Relaxed structures: Im-3m Ta(100) on C2/c Bi2Ti4O11(100)

10 cells of Ta(100) on 2 of Bi2Ti4O11(100), with [02-1] along [010]; the film is strained by +3.2% and +1.4% in the plane and −3.1% along its normal. The learned potential PET-MAD placed the film on the substrate, for up to three pairs of terminations. DFT then relaxed up to 6 Å on each side of the interface, with the rest of the substrate held and the rest of the film rigid, and the same atoms of each slab alone.

The interface (Bi24O132Ta70Ti48), relaxed in r2SCAN+rVV10:
274
Lattice="7.6026 0 0 0 14.9409 0 0 0 48" pbc="T T F"
O 0.897 12.089 6.919
O 4.698 12.089 6.919
Bi 2.529 13.514 7.032
Bi 6.33 13.514 7.032
O 0.992 0.028 7.71
O 4.793 0.028 7.71
O 2.89 9.566 8.139
O 6.692 9.566 8.139
Bi 0.699 11.033 8.73
Bi 4.5 11.033 8.73
O 2.816 12.539 8.898
O 6.617 12.539 8.898
O 0.941 7.75 9.32
O 4.742 7.75 9.32
Ti 2.821 8.238 9.4
Ti 6.622 8.238 9.4
Ti 0.943 0.494 9.473
Ti 4.745 0.494 9.473
O 2.855 0.276 9.629
O 6.657 0.276 9.629
O 2.841 6.326 10.225
O 6.643 6.326 10.225
O 0.959 2.046 10.488
O 4.76 2.046 10.488
O 0.952 13.799 10.464
O 4.753 13.799 10.464
Ti 0.947 6.221 10.743
Ti 4.748 6.221 10.743
O 2.845 9.29 10.822
O 6.646 9.29 10.822
Ti 2.845 13.602 10.797
Ti 6.646 13.602 10.797
O 0.912 4.558 11.5
O 4.714 4.558 11.5
O 2.929 11.907 11.525
O 6.731 11.907 11.525
Ti 0.952 2.815 12.1
Ti 4.753 2.815 12.1
O 0.939 7.163 12.238
O 4.741 7.163 12.238
Ti 2.844 10.309 12.357
Ti 6.645 10.309 12.357
O 2.853 14.481 12.358
O 6.654 14.481 12.358
O 2.848 2.563 12.535
O 6.649 2.563 12.535
O 0.956 10.121 12.699
O 4.757 10.121 12.699
O 0.937 1.188 13.538
O 4.739 1.188 13.538
O 2.864 8.659 13.538
O 6.665 8.659 13.538
Ti 2.821 0.916 13.647
Ti 6.622 0.916 13.647
Ti 0.98 8.387 13.647
Ti 4.782 8.387 13.647
Bi 3.107 5.431 14.102
Bi 6.908 5.431 14.102
Bi 0.695 12.902 14.102
Bi 4.496 12.902 14.102
O 0.98 3.974 14.191
O 4.781 3.974 14.191
O 2.821 11.444 14.191
O 6.623 11.444 14.191
O 0.902 6.822 14.872
O 4.704 6.822 14.872
O 2.899 14.292 14.872
O 6.7 14.292 14.872
O 2.803 1.829 15.442
O 6.604 1.829 15.442
O 0.998 9.3 15.442
O 4.8 9.3 15.442
O 2.881 4.677 16.122
O 6.682 4.677 16.122
O 0.921 12.148 16.122
O 4.722 12.148 16.122
Bi 1.206 3.22 16.212
Bi 5.007 3.22 16.212
Bi 2.595 10.691 16.212
Bi 6.397 10.691 16.212
Ti 2.881 0.265 16.667
Ti 6.682 0.265 16.667
Ti 0.92 7.735 16.667
Ti 4.722 7.735 16.667
O 2.838 7.463 16.776
O 6.639 7.463 16.776
O 0.963 14.934 16.776
O 4.765 14.934 16.776
O 0.942 5.995 17.646
O 4.744 5.995 17.646
O 2.859 13.466 17.646
O 6.66 13.466 17.646
O 2.848 1.547 18.025
O 6.65 1.547 18.025
Ti 2.851 5.801 18.011
Ti 6.653 5.801 18.011
O 0.953 9.018 18.025
O 4.754 9.018 18.025
Ti 0.95 13.271 18.011
Ti 4.751 13.271 18.011
O 2.763 4.129 18.801
O 6.564 4.129 18.801
O 1.038 11.599 18.801
O 4.84 11.599 18.801
Ti 2.851 2.457 19.593
Ti 6.653 2.457 19.593
O 2.848 6.71 19.578
O 6.65 6.71 19.578
Ti 0.95 9.927 19.593
Ti 4.751 9.927 19.593
O 0.953 14.181 19.578
O 4.754 14.181 19.578
O 0.942 2.263 19.957
O 4.744 2.263 19.957
O 2.859 9.733 19.957
O 6.66 9.733 19.957
O 2.838 0.794 20.827
O 6.639 0.794 20.827
O 0.963 8.265 20.827
O 4.765 8.265 20.827
Ti 0.92 0.523 20.936
Ti 4.722 0.523 20.936
Ti 2.881 7.993 20.936
Ti 6.682 7.993 20.936
Bi 1.206 5.038 21.391
Bi 5.007 5.038 21.391
Bi 2.595 12.508 21.391
Bi 6.397 12.508 21.391
O 2.881 3.58 21.48
O 6.682 3.58 21.48
O 0.921 11.051 21.48
O 4.722 11.051 21.48
O 2.803 6.428 22.161
O 6.604 6.428 22.161
O 0.998 13.899 22.161
O 4.8 13.899 22.161
O 0.902 1.436 22.731
O 4.704 1.436 22.731
O 2.899 8.906 22.731
O 6.7 8.906 22.731
O 0.98 4.284 23.412
O 4.781 4.284 23.412
O 2.821 11.754 23.412
O 6.623 11.754 23.412
Bi 3.107 2.826 23.501
Bi 6.908 2.826 23.501
Bi 0.695 10.297 23.501
Bi 4.496 10.297 23.501
Ti 2.821 7.341 23.956
Ti 6.622 7.341 23.956
Ti 0.98 14.812 23.956
Ti 4.782 14.812 23.956
O 0.936 7.107 24.112
O 4.748 7.056 24.103
O 2.841 14.534 24.066
O 6.666 14.541 24.103
O 4.755 13.061 24.911
O 2.834 5.669 24.997
O 0.937 13.115 24.992
O 6.653 5.655 25.078
O 0.924 1.238 25.243
O 4.728 1.12 25.329
O 2.927 8.621 25.327
O 6.608 8.649 25.294
Ti 2.849 12.88 25.303
Ti 0.964 5.404 25.395
Ti 4.752 5.407 25.372
Ti 6.625 12.897 25.362
O 4.463 3.712 25.844
O 2.921 11.208 26.071
O 6.696 11.218 26.078
O 0.979 3.786 26.217
Ti 0.917 1.954 26.834
Ti 6.609 9.548 26.79
Ti 2.938 9.559 26.802
O 2.899 13.802 26.847
Ti 4.691 2.092 26.935
O 1.104 6.429 26.978
O 6.505 13.726 27
O 4.636 6.189 27.156
O 2.776 1.847 27.288
O 6.634 1.802 27.28
O 0.975 9.482 27.252
O 4.78 9.461 27.362
O 0.891 0.364 28.06
O 6.674 8.069 28.131
O 4.703 0.553 28.238
Bi 3.189 4.878 28.214
Ti 0.989 7.841 28.15
Ti 2.877 14.906 28.238
Ti 6.6 0.037 28.253
O 4.765 3.508 28.296
O 2.897 8.159 28.258
Ti 4.778 7.852 28.619
Bi 6.954 5.078 28.879
O 2.953 13.811 29.726
O 3.958 6.287 29.926
O 1.482 5.314 30.127
O 0.971 7.844 30.055
O 5.05 8.857 30.14
O 6.516 14.253 30.077
Bi 6.084 2.787 30.285
Bi 1.854 1.832 30.353
Ta 5.189 5.37 31.417
Ta 2.373 6.791 31.37
Ta 7.428 8.575 31.484
Ta 5.811 13.032 31.558
Ta 2.688 14.252 31.582
Ta 7.12 0.631 31.681
Ta 1.012 4.186 31.685
Ta 4.311 9.847 31.668
O 6.286 6.988 31.809
Ta 1.247 11.379 31.928
Ta 4.018 2.449 32.095
Ta 4.857 7.679 33.248
Ta 1.956 9.118 33.225
Ta 6.481 10.692 33.209
Ta 3.486 12.142 33.236
Ta 4.884 0.115 33.296
Ta 6.359 3.209 33.348
Ta 3.23 4.77 33.329
Ta 0.178 6.257 33.265
Ta 0.375 13.584 33.297
Ta 1.737 1.649 33.429
Ta 7.157 0.929 34.912
Ta 0.999 3.939 34.913
Ta 5.563 5.449 34.932
Ta 2.565 6.949 34.906
Ta 7.189 8.444 34.905
Ta 4.155 9.928 34.869
Ta 1.126 11.376 34.861
Ta 5.658 12.866 34.87
Ta 2.62 14.368 34.919
Ta 4.093 2.434 34.952
Ta 4.877 0.194 36.51
Ta 1.836 1.688 36.51
Ta 6.398 3.182 36.51
Ta 3.357 4.676 36.51
Ta 0.316 6.17 36.51
Ta 4.877 7.664 36.51
Ta 1.836 9.159 36.51
Ta 6.398 10.653 36.51
Ta 3.357 12.147 36.51
Ta 0.316 13.641 36.51
Ta 7.157 0.94 38.134
Ta 4.117 2.434 38.134
Ta 1.075 3.928 38.134
Ta 5.637 5.422 38.134
Ta 2.596 6.916 38.134
Ta 7.157 8.411 38.134
Ta 4.117 9.905 38.134
Ta 1.075 11.399 38.134
Ta 5.637 12.893 38.134
Ta 2.596 14.387 38.134
Ta 4.872 0.191 39.775
Ta 1.831 1.685 39.775
Ta 6.393 3.179 39.775
Ta 3.352 4.673 39.775
Ta 0.311 6.167 39.775
Ta 4.872 7.661 39.775
Ta 1.831 9.155 39.775
Ta 6.393 10.649 39.775
Ta 3.352 12.144 39.775
Ta 0.311 13.638 39.775
Ta 7.151 0.937 41.153
Ta 4.11 2.431 41.153
Ta 1.069 3.926 41.153
Ta 5.631 5.42 41.153
Ta 2.59 6.914 41.153
Ta 7.151 8.408 41.153
Ta 4.11 9.902 41.153
Ta 1.069 11.396 41.153
Ta 5.631 12.89 41.153
Ta 2.59 14.384 41.153

The strained slab of Im-3m Ta(100) alone (Ta70), relaxed in r2SCAN+rVV10:
70
Lattice="7.6026 0 0 0 14.9409 0 0 0 22.4" pbc="T T F"
Ta 7.102 0.894 6.545
Ta 4.061 2.389 6.545
Ta 1.02 3.883 6.545
Ta 5.581 5.377 6.545
Ta 2.54 6.871 6.545
Ta 7.101 8.365 6.545
Ta 4.061 9.859 6.545
Ta 1.02 11.354 6.545
Ta 5.582 12.847 6.545
Ta 2.54 14.341 6.545
Ta 4.821 0.147 7.924
Ta 1.78 1.641 7.924
Ta 6.342 3.136 7.923
Ta 3.301 4.63 7.924
Ta 0.26 6.124 7.924
Ta 4.821 7.618 7.924
Ta 1.78 9.112 7.923
Ta 6.342 10.606 7.924
Ta 3.301 12.1 7.924
Ta 0.26 13.594 7.924
Ta 7.103 0.895 9.547
Ta 4.062 2.389 9.547
Ta 1.021 3.883 9.547
Ta 5.583 5.377 9.547
Ta 2.541 6.871 9.547
Ta 7.103 8.365 9.547
Ta 4.062 9.859 9.547
Ta 1.021 11.353 9.547
Ta 5.582 12.847 9.547
Ta 2.542 14.341 9.547
Ta 4.823 0.148 11.198
Ta 1.782 1.642 11.198
Ta 6.343 3.136 11.198
Ta 3.302 4.63 11.198
Ta 0.261 6.124 11.198
Ta 4.823 7.618 11.198
Ta 1.782 9.112 11.198
Ta 6.343 10.606 11.198
Ta 3.302 12.1 11.198
Ta 0.261 13.595 11.198
Ta 7.103 0.894 12.821
Ta 4.062 2.388 12.821
Ta 1.021 3.882 12.821
Ta 5.583 5.376 12.821
Ta 2.542 6.87 12.821
Ta 7.103 8.364 12.821
Ta 4.062 9.858 12.821
Ta 1.021 11.352 12.821
Ta 5.583 12.847 12.821
Ta 2.542 14.341 12.821
Ta 4.818 0.145 14.463
Ta 1.777 1.639 14.463
Ta 6.338 3.133 14.463
Ta 3.297 4.627 14.463
Ta 0.256 6.121 14.463
Ta 4.818 7.615 14.463
Ta 1.777 9.109 14.463
Ta 6.338 10.603 14.463
Ta 3.297 12.097 14.463
Ta 0.256 13.591 14.463
Ta 7.097 0.891 15.84
Ta 4.056 2.385 15.84
Ta 1.015 3.879 15.84
Ta 5.577 5.373 15.84
Ta 2.535 6.867 15.84
Ta 7.097 8.361 15.84
Ta 4.056 9.856 15.84
Ta 1.015 11.35 15.84
Ta 5.577 12.844 15.84
Ta 2.535 14.338 15.84
